Relaxed crystal structures

Zn26ZrSe27 (F-43m), relaxed in r2SCAN+rVV10:
{"group": "F-43m", "cell": {"a": 17.011}, "sites": [["Zr", "4a", 0, 0, 0], ["Zn", "48h", 0.1685, 0.1685, -0.0005], ["Zn", "24f", 0.3333, 0, 0], ["Zn", "16e", 0.3336, 0.3336, 0.3336], ["Zn", "16e", 0.6667, 0.6667, 0.6667], ["Se", "16e", 0.0891, 0.0891, 0.0891], ["Se", "16e", 0.4168, 0.4168, 0.4168], ["Se", "4d", 0.75, 0.75, 0.75], ["Se", "24g", 0.084, 0.25, 0.25], ["Se", "48h", 0.0834, 0.0834, 0.7499]]}

Nb2HgZn5 (P4/mmm), relaxed in r2SCAN+rVV10:
{"group": "P4/mmm", "cell": {"a": 4.007, "c": 7.765}, "sites": [["Nb", "1a", 0, 0, 0], ["Nb", "1b", 0, 0, 0.5], ["Hg", "1c", 0.5, 0.5, 0], ["Zn", "1d", 0.5, 0.5, 0.5], ["Zn", "4i", 0, 0.5, 0.2577]]}

NbHgZn6 (Fm-3m), relaxed in r2SCAN+rVV10:
{"group": "Fm-3m", "cell": {"a": 7.936}, "sites": [["Nb", "4a", 0, 0, 0], ["Hg", "4b", 0.5, 0.5, 0.5], ["Zn", "24d", 0, 0.25, 0.25]]}

Zn23TiSe24 (P3m1), relaxed in r2SCAN+rVV10:
{"group": "P3m1", "cell": {"a": 7.999, "c": 19.605}, "sites": [["Ti", "1a", 0, 0, 0.0012], ["Zn", "3d", 0.5001, 0.4999, 0.0001], ["Se", "1a", 0, 0, 0.1312], ["Se", "3d", 0.5002, 0.4998, 0.1252], ["Zn", "1b", "1/3", "2/3", 0.1666], ["Zn", "3d", 0.8318, 0.1682, 0.1688], ["Se", "1b", "1/3", "2/3", 0.2916], ["Se", "3d", 0.8326, 0.1674, 0.2933], ["Zn", "1c", "2/3", "1/3", 0.3355], ["Zn", "3d", 0.1669, 0.8331, 0.3337], ["Se", "1c", "2/3", "1/3", 0.4596], ["Se", "3d", 0.1667, 0.8333, 0.4585], ["Zn", "1a", 0, 0, 0.5], ["Zn", "3d", 0.4998, 0.5002, 0.5001], ["Se", "1a", 0, 0, 0.6249], ["Se", "3d", 0.5003, 0.4997, 0.6246], ["Zn", "1b", "1/3", "2/3", 0.6646], ["Zn", "3d", 0.8333, 0.1667, 0.6663], ["Se", "1b", "1/3", "2/3", 0.7889], ["Se", "3d", 0.8331, 0.1669, 0.7911], ["Zn", "1c", "2/3", "1/3", 0.8333], ["Zn", "3d", 0.1678, 0.8322, 0.8312], ["Se", "1c", "2/3", "1/3", 0.9584], ["Se", "3d", 0.1711, 0.8289, 0.956]]}
